Hexagonal NbCr6SnGe5 from first principles

This crystal was modelled from ZrCr6Ge6 (P6/mmm; itself a constructed crystal) by replacing Zr by Nb, then replacing 16.7% of the Ge by Sn in an ordered pattern.

How was it computed?
VASP relaxed the cell in r2SCAN, with PBE PAW potentials (Cr, Ge_d, Nb_sv, Sn_d), a 500 eV cutoff, Gaussian smearing of 0.1 eV. A copy was also relaxed with PBEsol (VASP) and the machine-learned potential MACE-MPA-0.

Computing times, on virtual CPUs of a shared Intel Xeon server
Method | k-points | One run
r2SCAN (VASP) | 8×8×4 | not given
r2SCAN (GPAW) | 8×8×4 | 2.7 min on 8 CPUs
PBEsol (VASP) | 8×8×4 | not given
SCAN (VASP) | 8×8×4 | not given
TM (VASP) | 8×8×4 | not given
MACE-MPA-0 | n/a | under 1 s on 1 CPU
One run is the wall time to compute the 13-atom cell from scratch, at fixed geometry with those k-points, plus any analysis of its bands, orbitals and charges, which differs between methods.

The properties listed below are for a state with no moment on Cr. The density of states is a broadened average over interpolated bands, and can be 20% or more from the value at the Fermi level itself.

Where are the atoms?
data_NbCr6SnGe5
_symmetry_space_group_name_H-M 'P-6m2'
_symmetry_Int_Tables_number 187
_cell_length_a 5.027
_cell_length_b 5.027
_cell_length_c 8.501
_cell_angle_alpha 90
_cell_angle_beta 90
_cell_angle_gamma 120
loop_
_atom_site_label
_atom_site_fract_x
_atom_site_fract_y
_atom_site_fract_z
Cr1 0.5035 0.0071 0.2567
Sn1 0.3333 0.6667 0
Ge1 0.6667 0.3333 0
Ge2 0.3333 0.6667 0.5
Ge3 0.6667 0.3333 0.5
Ge4 0 0 0.3099
Nb1 0 0 0

What does the calculation predict?
Formation energy (eV/atom): r2SCAN gives 0.150, PBEsol gives −0.045, MACE-MPA-0 gives 0.019
Volume per atom (Å³): r2SCAN gives 14.31, PBEsol gives 13.95, MACE-MPA-0 gives 14.51
Bulk modulus (GPa): MACE-MPA-0 gives 149
Density of states within 0.4 eV of E_F (states/eV per atom): r2SCAN gives 0.86, PBEsol gives 1.03

It has no band gap in r2SCAN, and the states at the Fermi level are mainly Cr d.

What is known of its stability?
At 0 K, MACE-MPA-0 finds no imaginary vibration in a supercell of 52 atoms. In r2SCAN it is unstable against its elements.